Relaxed structures from a DFT study of these cases:
- isopropanol adsorbed on methylated amorphous SiO2 (a model of SiOCH), with 2.8 Si-CH3 and 1.4 OH per nm²
- the reaction OH* + iPrOH → OiPr* + H2O (iPrOH = isopropanol) on methylated amorphous SiO2 (a model of SiOCH), with 2.8 Si-CH3 and 1.4 OH per nm²
- the reaction iPrOH → OiPr* + H* (by O-H scission, opening one of the surface's Si-O bonds; iPrOH = isopropanol) on methylated amorphous SiO2 (a model of SiOCH), with 2.8 Si-CH3 and 1.4 OH per nm²

They can include metastable forms and reference structures, such as a clean host or a free molecule. Learned potentials proposed many of the starting structures, and made any amorphous part.

A slab (C7H28O57Si29), relaxed in r2SCAN+rVV10 with the first 34 atoms held:
121
Lattice="12.0481 0 0 -0.1842 12.0409 0 0 0 30" pbc="T T F"
H 6.495 8.504 6
H 1.397 2.37 6.221
H 5.891 4.253 6.189
H 11.44 11.547 6.236
O 0.269 11.59 6.618
O 0.771 2.226 6.933
O 8.161 3.645 7.092
H 10.634 4.226 7.212
Si 6.606 3.958 7.436
Si 6.571 8.685 7.449
Si 0.771 0.764 7.654
O 7.192 10.182 7.744
H 2.94 4.14 7.884
Si 9.444 3.98 8.027
O 5.941 2.668 8.148
O 7.549 7.546 8.092
O 5.076 8.57 8.086
O 2.237 0.405 8.21
O 6.488 5.182 8.481
O 9.145 0.083 8.704
O 11.695 0.874 8.784
O 9.067 5.368 8.81
O 3.884 10.753 8.875
O 9.703 2.679 8.951
Si 7.654 6.183 8.968
Si 7.948 10.878 9
Si 3.326 0.06 9.346
Si 10.2 1.178 9.301
Si 4.285 9.267 9.312
O 8.806 9.659 9.647
O 2.968 8.441 9.835
O 6.863 11.426 10.101
O 5.329 9.28 10.562
O 2.308 11.819 10.685
Si 3.01 4.296 9.332
O 2.996 5.891 9.467
O 4.473 1.165 9.663
Si 5.367 2.517 9.67
O 4.382 3.748 9.989
O 1.802 3.595 10.16
O 7.308 6.467 10.515
Si 2.848 7.022 10.58
O 6.538 2.635 10.808
O 10.324 1.084 10.904
Si 9.205 9.486 11.214
O 1.413 6.794 11.305
O 10.68 10.039 11.486
O 11.734 3.245 11.561
O 4.145 7.021 11.57
Si 1.304 3.312 11.678
O 9.026 7.97 11.718
Si 7.091 11.467 11.715
Si 10.469 2.318 11.944
O 9.046 3.15 11.88
Si 7.683 7.091 11.949
Si 4.978 8.388 11.911
Si 7.578 2.416 12.038
Si 2.009 0.295 12.131
O 7.924 0.849 12.059
O 8.174 10.352 12.097
O 1.986 1.93 12.228
O 0.317 11.845 12.335
O 6.416 7.963 12.516
O 1.689 4.574 12.655
O 5.861 11.264 12.746
Si 1.162 6.122 12.768
Si 11.435 10.619 12.791
O 3.983 9.22 12.873
O 8.003 5.958 13.027
O 2.759 11.598 13.231
O 0.294 9.369 13.273
O 10.756 1.803 13.432
O 11.704 6.127 13.377
O 7.061 2.764 13.536
H 9.234 3.892 13.757
O 1.933 7.177 13.756
Si 3.364 10.268 13.937
O 10.415 11.241 13.898
Si 1.131 8.488 14.344
Si 5.962 11.255 14.411
Si 10.309 0.695 14.537
O 9.169 4.288 14.636
Si 8.498 5.777 14.571
H 7.041 9.123 14.741
H 8.27 10.38 14.714
O 8.745 0.994 14.814
O 6.193 0.74 14.927
Si 7.366 1.864 14.903
Si 11.287 6.504 14.947
O 9.696 6.83 14.942
O 2.265 9.512 14.886
O 4.524 10.713 14.946
H 1.509 2.65 15.125
C 7.268 10.142 15.06
H 3.388 1.035 15.248
H 6.22 5.48 15.418
O 0.049 7.882 15.379
C 7.095 6.057 15.722
H 6.824 7.114 15.708
H 11.405 4.208 15.836
O 11.084 0.882 15.924
O 1.64 0.212 15.991
H 12.025 0.614 15.991
C 2.085 2.533 16.045
C 2.723 1.165 16.107
H 2.854 3.307 16.066
H 0.845 5.127 16.143
C 11.802 5.183 16.114
H 1.799 11.357 16.091
H 7.256 10.171 16.153
C 7.235 2.771 16.491
H 6.339 3.392 16.53
H 8.106 3.386 16.695
H 7.349 5.794 16.749
H 1.413 2.682 16.893
H 11.462 5.421 17.125
H 7.149 2.016 17.277
C 3.503 0.926 17.383
H 4.339 1.625 17.449
H 3.735 11.957 17.397
H 2.861 1.059 18.257

A slab (C7H28O57Si29), relaxed in r2SCAN+rVV10 with the first 34 atoms held:
121
Lattice="12.0481 0 0 -0.1842 12.0409 0 0 0 30" pbc="T T F"
H 6.495 8.504 6
H 1.397 2.37 6.221
H 5.891 4.253 6.189
H 11.44 11.547 6.236
O 0.269 11.59 6.618
O 0.771 2.226 6.933
O 8.161 3.645 7.092
H 10.634 4.226 7.212
Si 6.606 3.958 7.436
Si 6.571 8.685 7.449
Si 0.771 0.764 7.654
O 7.192 10.182 7.744
H 2.94 4.14 7.884
Si 9.444 3.98 8.027
O 5.941 2.668 8.148
O 7.549 7.546 8.092
O 5.076 8.57 8.086
O 2.237 0.405 8.21
O 6.488 5.182 8.481
O 9.145 0.083 8.704
O 11.695 0.874 8.784
O 9.067 5.368 8.81
O 3.884 10.753 8.875
O 9.703 2.679 8.951
Si 7.654 6.183 8.968
Si 7.948 10.878 9
Si 3.326 0.06 9.346
Si 10.2 1.178 9.301
Si 4.285 9.267 9.312
O 8.806 9.659 9.647
O 2.968 8.441 9.835
O 6.863 11.426 10.101
O 5.329 9.28 10.562
O 2.308 11.819 10.685
Si 3.01 4.296 9.332
O 2.997 5.891 9.466
O 4.472 1.165 9.663
Si 5.367 2.517 9.67
O 4.382 3.748 9.989
O 1.802 3.595 10.161
O 7.308 6.466 10.515
Si 2.849 7.022 10.58
O 6.538 2.634 10.808
O 10.323 1.084 10.904
Si 9.206 9.486 11.213
O 1.414 6.795 11.305
O 10.681 10.039 11.485
O 11.733 3.245 11.561
O 4.145 7.021 11.57
Si 1.303 3.312 11.678
O 9.027 7.97 11.717
Si 7.09 11.467 11.715
Si 10.469 2.318 11.944
O 9.045 3.149 11.88
Si 7.684 7.091 11.949
Si 4.978 8.388 11.911
Si 7.578 2.416 12.038
Si 2.01 0.295 12.132
O 7.923 0.849 12.061
O 8.174 10.351 12.097
O 1.984 1.93 12.227
O 0.319 11.843 12.337
O 6.417 7.962 12.515
O 1.688 4.574 12.655
O 5.861 11.261 12.746
Si 1.162 6.122 12.768
Si 11.435 10.619 12.791
O 3.983 9.219 12.873
O 8.008 5.958 13.027
O 2.761 11.598 13.23
O 0.291 9.367 13.276
O 10.757 1.802 13.432
O 11.704 6.128 13.376
O 7.06 2.764 13.536
H 9.231 3.89 13.757
O 1.934 7.176 13.756
Si 3.365 10.267 13.937
O 10.413 11.241 13.897
Si 1.131 8.486 14.344
Si 5.962 11.254 14.411
Si 10.308 0.696 14.537
O 9.169 4.287 14.636
Si 8.499 5.776 14.571
H 7.048 9.124 14.73
H 8.272 10.386 14.724
O 8.745 1 14.815
O 6.194 0.739 14.927
Si 7.365 1.866 14.904
Si 11.289 6.501 14.947
O 9.698 6.827 14.945
O 2.266 9.51 14.886
O 4.525 10.711 14.947
H 1.51 2.622 15.137
C 7.268 10.141 15.06
H 3.388 1.011 15.292
H 6.226 5.462 15.417
O 0.051 7.879 15.381
C 7.091 6.055 15.716
H 6.803 7.108 15.686
H 11.411 4.202 15.828
O 11.084 0.88 15.923
O 1.625 0.181 15.99
H 12.021 0.596 15.993
C 2.703 1.135 16.137
C 2.063 2.501 16.07
H 2.827 3.279 16.116
H 0.849 5.122 16.137
C 11.807 5.177 16.11
H 1.783 11.324 16.075
H 7.247 10.161 16.152
C 7.227 2.772 16.493
H 6.323 3.38 16.534
H 8.09 3.4 16.697
H 7.344 5.811 16.749
H 1.369 2.642 16.902
H 11.467 5.409 17.122
H 7.154 2.015 17.277
C 3.455 0.886 17.428
H 3.696 11.921 17.439
H 4.282 1.593 17.523
H 2.792 1.002 18.288

A slab (C7H28O57Si29), relaxed in r2SCAN+rVV10 with the first 34 atoms held:
121
Lattice="12.0481 0 0 -0.1842 12.0409 0 0 0 30" pbc="T T F"
H 6.495 8.504 6
H 1.397 2.37 6.221
H 5.891 4.253 6.189
H 11.44 11.547 6.236
O 0.269 11.59 6.618
O 0.771 2.226 6.933
O 8.161 3.645 7.092
H 10.634 4.226 7.212
Si 6.606 3.958 7.436
Si 6.571 8.685 7.449
Si 0.771 0.764 7.654
O 7.192 10.182 7.744
H 2.94 4.14 7.884
Si 9.444 3.98 8.027
O 5.941 2.668 8.148
O 7.549 7.546 8.092
O 5.076 8.57 8.086
O 2.237 0.405 8.21
O 6.488 5.182 8.481
O 9.145 0.083 8.704
O 11.695 0.874 8.784
O 9.067 5.368 8.81
O 3.884 10.753 8.875
O 9.703 2.679 8.951
Si 7.654 6.183 8.968
Si 7.948 10.878 9
Si 3.326 0.06 9.346
Si 10.2 1.178 9.301
Si 4.285 9.267 9.312
O 8.806 9.659 9.647
O 2.968 8.441 9.835
O 6.863 11.426 10.101
O 5.329 9.28 10.562
O 2.308 11.819 10.685
Si 3.026 4.309 9.327
O 3.033 5.902 9.464
O 4.473 1.164 9.663
Si 5.37 2.514 9.673
O 4.384 3.744 9.992
O 1.802 3.626 10.146
O 7.301 6.467 10.514
Si 2.855 7.024 10.584
O 6.532 2.632 10.822
O 10.326 1.084 10.901
Si 9.201 9.48 11.213
O 1.417 6.763 11.295
O 11.722 3.26 11.523
O 10.681 10.022 11.476
Si 1.29 3.319 11.648
O 4.135 7.039 11.593
O 9.018 7.965 11.718
Si 7.096 11.471 11.716
Si 10.468 2.328 11.926
O 9.044 3.156 11.87
Si 4.972 8.408 11.923
O 7.944 0.85 12.048
Si 7.583 2.412 12.044
Si 7.672 7.092 11.95
Si 1.998 0.295 12.127
O 8.172 10.349 12.096
O 1.966 1.936 12.201
O 0.308 11.839 12.315
O 6.411 7.97 12.519
O 1.667 4.553 12.671
Si 1.153 6.117 12.766
Si 11.44 10.604 12.778
O 5.869 11.293 12.754
O 3.986 9.261 12.873
O 7.99 5.958 13.028
O 0.305 9.359 13.258
O 2.728 11.62 13.256
O 10.781 1.817 13.411
O 11.695 6.122 13.368
O 7.095 2.747 13.556
H 9.228 3.902 13.714
O 1.931 7.167 13.749
O 10.419 11.233 13.879
Si 3.355 10.289 13.96
Si 1.138 8.487 14.343
Si 5.967 11.266 14.421
Si 10.356 0.694 14.51
H 3.355 1.639 14.638
H 1.327 2.824 14.565
O 9.199 4.29 14.599
Si 8.502 5.769 14.566
H 8.262 10.354 14.681
O 8.789 0.953 14.803
H 7.013 9.116 14.757
Si 7.426 1.847 14.922
H 3.309 4.123 14.852
Si 11.285 6.502 14.943
O 9.693 6.827 14.941
O 2.27 9.502 14.882
O 4.523 10.747 14.95
O 6.234 0.745 14.961
C 7.265 10.135 15.055
O 1.474 2.211 15.294
H 6.247 5.399 15.444
O 0.046 7.878 15.367
C 2.898 2.105 15.518
C 3.498 3.482 15.717
C 7.101 6.017 15.726
H 6.784 7.061 15.69
H 0.044 1.297 15.763
H 4.579 3.397 15.836
O 11.206 0.891 15.854
H 11.372 4.212 15.861
H 0.846 5.087 16.103
C 11.806 5.18 16.107
H 7.281 10.181 16.146
H 2.602 0.232 16.54
C 7.402 2.737 16.526
H 6.566 3.424 16.634
H 3.085 3.96 16.609
C 3.076 1.199 16.714
H 8.329 3.279 16.697
H 7.375 5.79 16.757
H 4.137 1.027 16.894
H 11.51 5.441 17.126
H 7.303 1.97 17.298
H 2.628 1.652 17.602

A slab (C7H28O57Si29), relaxed in r2SCAN+rVV10 with the first 34 atoms held:
121
Lattice="12.0481 0 0 -0.1842 12.0409 0 0 0 30" pbc="T T F"
H 6.495 8.504 6
H 1.397 2.37 6.221
H 5.891 4.253 6.189
H 11.44 11.547 6.236
O 0.269 11.59 6.618
O 0.771 2.226 6.933
O 8.161 3.645 7.092
H 10.634 4.226 7.212
Si 6.606 3.958 7.436
Si 6.571 8.685 7.449
Si 0.771 0.764 7.654
O 7.192 10.182 7.744
H 2.94 4.14 7.884
Si 9.444 3.98 8.027
O 5.941 2.668 8.148
O 7.549 7.546 8.092
O 5.076 8.57 8.086
O 2.237 0.405 8.21
O 6.488 5.182 8.481
O 9.145 0.083 8.704
O 11.695 0.874 8.784
O 9.067 5.368 8.81
O 3.884 10.753 8.875
O 9.703 2.679 8.951
Si 7.654 6.183 8.968
Si 7.948 10.878 9
Si 3.326 0.06 9.346
Si 10.2 1.178 9.301
Si 4.285 9.267 9.312
O 8.806 9.659 9.647
O 2.968 8.441 9.835
O 6.863 11.426 10.101
O 5.329 9.28 10.562
O 2.308 11.819 10.685
Si 3.014 4.299 9.33
O 3.014 5.893 9.469
O 4.472 1.163 9.662
Si 5.366 2.515 9.67
O 4.38 3.743 9.991
O 1.795 3.603 10.144
O 7.305 6.464 10.516
Si 2.846 7.024 10.579
O 6.53 2.626 10.814
O 10.321 1.085 10.903
Si 9.198 9.482 11.215
O 1.4 6.797 11.28
O 11.72 3.257 11.534
O 10.672 10.034 11.485
O 4.128 7.034 11.587
Si 1.289 3.32 11.659
O 9.016 7.968 11.721
Si 7.09 11.47 11.715
Si 10.46 2.33 11.929
O 9.035 3.157 11.865
Si 4.968 8.4 11.916
Si 7.576 2.413 12.04
Si 7.673 7.089 11.953
Si 1.994 0.303 12.123
O 7.932 0.848 12.062
O 8.165 10.347 12.098
O 1.97 1.936 12.203
O 0.308 11.84 12.328
O 6.405 7.962 12.518
O 1.674 4.582 12.634
Si 1.143 6.131 12.744
O 5.856 11.277 12.742
Si 11.42 10.619 12.792
O 3.975 9.259 12.859
O 7.998 5.96 13.035
O 11.684 6.134 13.345
O 0.268 9.37 13.291
O 2.722 11.635 13.277
O 10.749 1.824 13.417
O 7.069 2.755 13.543
O 1.918 7.178 13.734
H 9.226 3.882 13.756
O 10.398 11.258 13.886
Si 3.348 10.275 13.951
Si 1.121 8.483 14.347
Si 5.959 11.256 14.407
Si 10.326 0.716 14.529
O 9.154 4.27 14.637
Si 8.492 5.765 14.578
H 7.039 9.117 14.71
H 8.262 10.381 14.722
O 8.768 1.001 14.846
H 2.663 3.604 14.753
O 6.214 0.737 14.933
Si 7.382 1.865 14.917
H 4.083 2.556 14.915
Si 11.294 6.477 14.931
O 2.26 9.5 14.876
O 4.514 10.738 14.944
H 2.399 0.72 15.006
O 9.703 6.799 14.961
C 7.257 10.13 15.05
H 6.211 5.478 15.417
O 0.051 7.851 15.379
O 1.78 1.231 15.543
C 3.316 3.106 15.47
H 11.473 4.147 15.715
C 7.088 6.05 15.726
H 6.822 7.109 15.712
H 0.093 0.945 15.805
O 11.165 0.906 15.879
H 0.897 5.087 16.044
C 11.852 5.117 16.037
H 3.816 3.867 16.074
H 7.229 10.141 16.143
C 2.529 2.158 16.355
C 7.231 2.771 16.503
H 6.343 3.403 16.524
H 8.108 3.373 16.727
H 4.169 0.833 16.794
H 7.337 5.785 16.754
H 1.756 2.712 16.896
H 11.524 5.294 17.064
C 3.411 1.406 17.334
H 7.116 2.016 17.285
H 2.818 0.718 17.938
H 3.924 2.102 18.001

A slab (C7H28O57Si29), relaxed in r2SCAN+rVV10 with the first 34 atoms held:
121
Lattice="12.0481 0 0 -0.1842 12.0409 0 0 0 30" pbc="T T F"
H 6.495 8.504 6
H 1.397 2.37 6.221
H 5.891 4.253 6.189
H 11.44 11.547 6.236
O 0.269 11.59 6.618
O 0.771 2.226 6.933
O 8.161 3.645 7.092
H 10.634 4.226 7.212
Si 6.606 3.958 7.436
Si 6.571 8.685 7.449
Si 0.771 0.764 7.654
O 7.192 10.182 7.744
H 2.94 4.14 7.884
Si 9.444 3.98 8.027
O 5.941 2.668 8.148
O 7.549 7.546 8.092
O 5.076 8.57 8.086
O 2.237 0.405 8.21
O 6.488 5.182 8.481
O 9.145 0.083 8.704
O 11.695 0.874 8.784
O 9.067 5.368 8.81
O 3.884 10.753 8.875
O 9.703 2.679 8.951
Si 7.654 6.183 8.968
Si 7.948 10.878 9
Si 3.326 0.06 9.346
Si 10.2 1.178 9.301
Si 4.285 9.267 9.312
O 8.806 9.659 9.647
O 2.968 8.441 9.835
O 6.863 11.426 10.101
O 5.329 9.28 10.562
O 2.308 11.819 10.685
Si 3.025 4.305 9.326
O 3.026 5.898 9.465
O 4.473 1.165 9.664
Si 5.371 2.514 9.673
O 4.385 3.744 9.992
O 1.804 3.61 10.14
O 7.302 6.463 10.515
Si 2.853 7.023 10.582
O 6.534 2.63 10.819
O 10.326 1.084 10.902
Si 9.199 9.48 11.214
O 1.412 6.77 11.289
O 11.722 3.259 11.522
O 10.677 10.025 11.481
Si 1.29 3.318 11.645
O 4.134 7.036 11.589
O 9.018 7.964 11.717
Si 7.094 11.47 11.716
Si 10.468 2.326 11.929
O 9.044 3.153 11.877
Si 4.972 8.404 11.921
O 7.945 0.848 12.047
Si 7.582 2.41 12.044
Si 7.674 7.089 11.95
Si 1.996 0.291 12.128
O 8.167 10.345 12.097
O 1.961 1.934 12.211
O 0.307 11.836 12.315
O 6.41 7.965 12.517
O 1.672 4.557 12.656
Si 1.152 6.116 12.758
Si 11.436 10.605 12.783
O 5.866 11.295 12.754
O 3.988 9.255 12.874
O 7.995 5.957 13.03
O 0.295 9.359 13.268
O 2.728 11.612 13.252
O 10.788 1.817 13.414
O 11.693 6.118 13.359
O 7.083 2.743 13.552
H 9.221 3.897 13.728
O 1.929 7.166 13.741
O 10.418 11.238 13.884
Si 3.353 10.283 13.959
Si 1.135 8.481 14.343
Si 5.963 11.263 14.421
Si 10.349 0.699 14.516
H 1.402 2.559 14.489
O 9.174 4.28 14.614
Si 8.497 5.768 14.571
H 3.455 1.503 14.747
H 7.045 9.12 14.676
H 8.265 10.386 14.75
O 8.782 0.962 14.797
Si 7.417 1.849 14.92
H 3.291 3.992 14.877
Si 11.291 6.486 14.938
O 9.7 6.812 14.946
O 2.269 9.495 14.882
O 4.519 10.744 14.95
O 6.23 0.74 14.964
C 7.255 10.123 15.051
O 1.522 2.018 15.277
H 6.224 5.458 15.429
O 0.051 7.862 15.37
C 2.934 1.979 15.584
C 7.096 6.043 15.725
H 6.814 7.098 15.7
H 0.046 1.231 15.79
C 3.467 3.385 15.769
H 11.39 4.184 15.822
O 11.176 0.901 15.872
H 4.544 3.352 15.941
H 0.864 5.059 16.059
C 11.823 5.149 16.08
H 7.205 10.1 16.143
C 7.383 2.747 16.52
H 6.591 3.489 16.587
H 2.993 3.869 16.627
H 2.656 0.128 16.65
H 8.335 3.233 16.722
C 3.081 1.119 16.817
H 7.355 5.795 16.755
H 4.137 0.997 17.06
H 11.539 5.392 17.107
H 7.204 1.998 17.295
H 2.57 1.582 17.665

A slab (C7H28O57Si29), relaxed in r2SCAN+rVV10 with the first 34 atoms held:
121
Lattice="12.0481 0 0 -0.1842 12.0409 0 0 0 30" pbc="T T F"
H 6.495 8.504 6
H 1.397 2.37 6.221
H 5.891 4.253 6.189
H 11.44 11.547 6.236
O 0.269 11.59 6.618
O 0.771 2.226 6.933
O 8.161 3.645 7.092
H 10.634 4.226 7.212
Si 6.606 3.958 7.436
Si 6.571 8.685 7.449
Si 0.771 0.764 7.654
O 7.192 10.182 7.744
H 2.94 4.14 7.884
Si 9.444 3.98 8.027
O 5.941 2.668 8.148
O 7.549 7.546 8.092
O 5.076 8.57 8.086
O 2.237 0.405 8.21
O 6.488 5.182 8.481
O 9.145 0.083 8.704
O 11.695 0.874 8.784
O 9.067 5.368 8.81
O 3.884 10.753 8.875
O 9.703 2.679 8.951
Si 7.654 6.183 8.968
Si 7.948 10.878 9
Si 3.326 0.06 9.346
Si 10.2 1.178 9.301
Si 4.285 9.267 9.312
O 8.806 9.659 9.647
O 2.968 8.441 9.835
O 6.863 11.426 10.101
O 5.329 9.28 10.562
O 2.308 11.819 10.685
Si 3.012 4.3 9.33
O 3.013 5.894 9.473
O 4.474 1.162 9.663
Si 5.366 2.515 9.67
O 4.378 3.742 9.991
O 1.793 3.603 10.144
O 7.307 6.465 10.516
Si 2.849 7.025 10.584
O 6.535 2.629 10.811
O 10.325 1.087 10.903
Si 9.202 9.481 11.212
O 1.407 6.796 11.294
O 11.722 3.26 11.548
O 10.68 10.031 11.478
O 4.134 7.036 11.588
Si 1.294 3.32 11.661
O 9.019 7.969 11.72
Si 7.096 11.469 11.713
Si 10.466 2.328 11.934
O 9.039 3.153 11.881
Si 4.969 8.403 11.92
Si 7.575 2.413 12.041
Si 7.675 7.091 11.953
Si 2.005 0.297 12.129
O 7.936 0.849 12.058
O 8.179 10.354 12.097
O 1.963 1.93 12.2
O 0.317 11.831 12.337
O 6.41 7.968 12.517
O 1.688 4.576 12.637
O 5.867 11.274 12.745
Si 1.159 6.123 12.757
Si 11.438 10.6 12.783
O 3.981 9.257 12.871
O 8.001 5.962 13.034
O 0.279 9.35 13.28
O 2.739 11.628 13.262
O 10.765 1.802 13.419
O 11.701 6.124 13.363
O 7.056 2.752 13.54
H 9.22 3.895 13.729
O 1.935 7.172 13.745
O 10.42 11.232 13.896
Si 3.352 10.286 13.957
Si 1.135 8.477 14.349
Si 5.969 11.243 14.408
Si 10.309 0.69 14.506
H 3.626 2.358 14.546
O 9.163 4.27 14.618
Si 8.498 5.765 14.577
H 7.051 9.11 14.722
H 8.275 10.372 14.713
O 8.763 1.008 14.822
O 6.217 0.728 14.941
Si 7.376 1.875 14.918
H 1.982 2.891 14.91
Si 11.3 6.478 14.943
O 2.258 9.51 14.878
O 4.527 10.731 14.948
O 9.708 6.801 14.955
C 7.272 10.127 15.051
C 2.961 2.685 15.349
H 6.23 5.437 15.429
O 0.057 7.856 15.381
C 7.092 6.037 15.725
H 6.796 7.088 15.691
H 3.355 3.615 15.769
H 11.431 4.165 15.769
O 11.119 0.881 15.892
H 11.968 0.453 16.012
H 2.441 0.706 15.998
H 0.879 5.068 16.083
C 11.835 5.13 16.072
H 7.251 10.148 16.144
H 4.709 1.034 16.285
C 2.858 1.631 16.44
C 7.234 2.767 16.508
H 6.303 3.33 16.571
H 8.078 3.422 16.704
H 7.346 5.798 16.758
O 4.134 1.343 16.997
H 11.511 5.333 17.095
H 0.969 2.325 17.231
H 7.193 2.004 17.29
C 1.972 2.08 17.584
H 2.401 2.97 18.05
H 1.9 1.3 18.343

A slab (C4H20O56Si29), relaxed in r2SCAN+rVV10 with the first 34 atoms held:
109
Lattice="12.0481 0 0 -0.1842 12.0409 0 0 0 30" pbc="T T F"
H 6.495 8.504 6
H 1.397 2.37 6.221
H 5.891 4.253 6.189
H 11.44 11.547 6.236
O 0.269 11.59 6.618
O 0.771 2.226 6.933
O 8.161 3.645 7.092
H 10.634 4.226 7.212
Si 6.606 3.958 7.436
Si 6.571 8.685 7.449
Si 0.771 0.764 7.654
O 7.192 10.182 7.744
H 2.94 4.14 7.884
Si 9.444 3.98 8.027
O 5.941 2.668 8.148
O 7.549 7.546 8.092
O 5.076 8.57 8.086
O 2.237 0.405 8.21
O 6.488 5.182 8.481
O 9.145 0.083 8.704
O 11.695 0.874 8.784
O 9.067 5.368 8.81
O 3.884 10.753 8.875
O 9.703 2.679 8.951
Si 7.654 6.183 8.968
Si 7.948 10.878 9
Si 3.326 0.06 9.346
Si 10.2 1.178 9.301
Si 4.285 9.267 9.312
O 8.806 9.659 9.647
O 2.968 8.441 9.835
O 6.863 11.426 10.101
O 5.329 9.28 10.562
O 2.308 11.819 10.685
Si 3.015 4.298 9.331
O 3.013 5.893 9.467
O 4.473 1.163 9.661
Si 5.366 2.514 9.669
O 4.383 3.745 9.99
O 1.801 3.599 10.151
O 7.306 6.463 10.516
Si 2.851 7.023 10.579
O 6.536 2.624 10.808
O 10.323 1.087 10.904
Si 9.203 9.48 11.212
O 1.408 6.793 11.287
O 11.726 3.26 11.541
O 10.682 10.025 11.478
O 4.136 7.031 11.582
Si 1.298 3.315 11.667
O 9.019 7.967 11.719
Si 7.092 11.465 11.714
Si 10.465 2.334 11.926
O 9.038 3.156 11.868
Si 4.968 8.401 11.919
Si 7.577 2.412 12.036
Si 7.674 7.09 11.951
Si 2.005 0.293 12.134
O 7.931 0.846 12.071
O 8.178 10.352 12.096
O 1.965 1.928 12.213
O 0.314 11.831 12.333
O 6.409 7.963 12.517
O 1.682 4.575 12.643
Si 1.156 6.124 12.75
O 5.862 11.261 12.74
Si 11.433 10.604 12.785
O 3.975 9.247 12.869
O 8.003 5.959 13.032
O 11.692 6.132 13.347
O 0.268 9.353 13.295
O 2.737 11.614 13.259
O 10.754 1.821 13.418
O 7.07 2.765 13.537
O 1.926 7.171 13.741
H 9.21 3.882 13.757
O 10.392 11.24 13.873
Si 3.352 10.278 13.959
Si 1.132 8.478 14.353
Si 5.964 11.242 14.406
Si 10.316 0.691 14.493
O 9.164 4.278 14.637
Si 8.496 5.773 14.575
H 7.078 9.117 14.683
H 8.281 10.396 14.737
O 6.228 0.725 14.92
O 8.781 1.039 14.856
Si 7.369 1.871 14.907
Si 11.297 6.481 14.927
O 2.264 9.496 14.882
O 4.532 10.71 14.948
O 9.707 6.806 14.954
C 7.275 10.127 15.045
H 6.226 5.46 15.433
O 0.059 7.845 15.386
H 11.523 4.144 15.618
C 7.09 6.059 15.721
H 6.799 7.11 15.674
O 11.254 0.757 15.811
C 11.829 5.105 16.03
H 0.868 5.114 16.138
H 7.229 10.116 16.137
H 11.16 1.515 16.39
C 7.198 2.778 16.492
H 6.265 3.342 16.528
H 8.026 3.449 16.698
H 7.344 5.833 16.757
H 11.396 5.212 17.027
H 7.151 2.023 17.28

A slab (C7H26O56Si29), relaxed in r2SCAN+rVV10 with the first 34 atoms held:
118
Lattice="12.0481 0 0 -0.1842 12.0409 0 0 0 30" pbc="T T F"
H 6.495 8.504 6
H 1.397 2.37 6.221
H 5.891 4.253 6.189
H 11.44 11.547 6.236
O 0.269 11.59 6.618
O 0.771 2.226 6.933
O 8.161 3.645 7.092
H 10.634 4.226 7.212
Si 6.606 3.958 7.436
Si 6.571 8.685 7.449
Si 0.771 0.764 7.654
O 7.192 10.182 7.744
H 2.94 4.14 7.884
Si 9.444 3.98 8.027
O 5.941 2.668 8.148
O 7.549 7.546 8.092
O 5.076 8.57 8.086
O 2.237 0.405 8.21
O 6.488 5.182 8.481
O 9.145 0.083 8.704
O 11.695 0.874 8.784
O 9.067 5.368 8.81
O 3.884 10.753 8.875
O 9.703 2.679 8.951
Si 7.654 6.183 8.968
Si 7.948 10.878 9
Si 3.326 0.06 9.346
Si 10.2 1.178 9.301
Si 4.285 9.267 9.312
O 8.806 9.659 9.647
O 2.968 8.441 9.835
O 6.863 11.426 10.101
O 5.329 9.28 10.562
O 2.308 11.819 10.685
Si 3.017 4.299 9.331
O 3.016 5.893 9.47
O 4.473 1.163 9.662
Si 5.368 2.514 9.671
O 4.385 3.744 9.991
O 1.803 3.601 10.152
O 7.305 6.464 10.516
Si 2.85 7.024 10.581
O 6.538 2.624 10.812
O 10.324 1.084 10.903
Si 9.202 9.478 11.211
O 1.408 6.791 11.29
O 11.727 3.257 11.541
O 10.684 10.019 11.468
O 4.134 7.034 11.586
Si 1.297 3.317 11.666
O 9.019 7.966 11.719
Si 7.094 11.466 11.715
Si 10.468 2.327 11.931
O 9.043 3.152 11.873
Si 4.969 8.403 11.919
Si 7.58 2.411 12.04
Si 7.673 7.091 11.952
Si 2.003 0.295 12.13
O 7.934 0.845 12.068
O 8.178 10.35 12.095
O 1.966 1.93 12.215
O 0.312 11.835 12.325
O 6.409 7.966 12.517
O 1.682 4.575 12.647
O 5.864 11.266 12.744
Si 1.155 6.124 12.754
Si 11.43 10.606 12.773
O 3.977 9.252 12.869
O 7.999 5.962 13.035
O 0.277 9.363 13.287
O 2.729 11.619 13.263
O 10.767 1.808 13.417
O 11.695 6.133 13.356
O 7.075 2.76 13.541
H 9.211 3.89 13.746
O 1.928 7.175 13.741
O 10.391 11.238 13.861
Si 3.354 10.283 13.957
Si 1.132 8.482 14.348
Si 5.965 11.251 14.411
Si 10.317 0.691 14.506
O 9.167 4.281 14.628
Si 8.498 5.773 14.577
H 7.059 9.117 14.705
H 8.274 10.386 14.728
O 6.229 0.732 14.929
O 8.782 1.025 14.854
Si 7.381 1.872 14.916
Si 11.297 6.485 14.937
O 2.264 9.503 14.883
O 4.526 10.726 14.95
H 1.288 2.147 15.031
O 9.707 6.811 14.957
C 7.269 10.13 15.052
H 0.556 11.765 15.143
H 6.228 5.466 15.438
O 0.055 7.861 15.382
C 7.097 6.057 15.728
H 6.814 7.112 15.693
H 11.42 4.171 15.762
O 11.177 0.824 15.86
C 0.496 0.379 15.99
H 2.458 1.267 16.025
C 1.415 1.584 15.958
H 0.881 5.061 16.049
C 11.838 5.132 16.059
H 7.237 10.133 16.144
C 7.225 2.78 16.5
H 6.305 3.364 16.538
H 8.073 3.428 16.702
H 1.191 2.245 16.798
H 7.355 5.819 16.76
H 11.534 5.338 17.089
H 11.791 10.766 17.247
H 7.167 2.024 17.287
C 0.425 11.617 17.267
H 1.442 11.243 17.387
H 0.359 0.205 18.124
